Relaxed crystal structures

MnCrTe2 (P-3m1), relaxed in r2SCAN:
{"group": "P-3m1", "cell": {"a": 4.141, "c": 6.478}, "sites": [["Mn", "1a", 0, 0, 0], ["Cr", "1b", 0, 0, 0.5], ["Te", "2d", "1/3", "2/3", 0.2535]]}

MnCr2SbTe2 (P-3m1), relaxed in r2SCAN:
{"group": "P-3m1", "cell": {"a": 4.066, "c": 9.762}, "sites": [["Mn", "1a", 0, 0, 0], ["Cr", "2d", "2/3", "1/3", 0.3461], ["Te", "2d", "1/3", "2/3", 0.1728], ["Sb", "1b", 0, 0, 0.5]]}
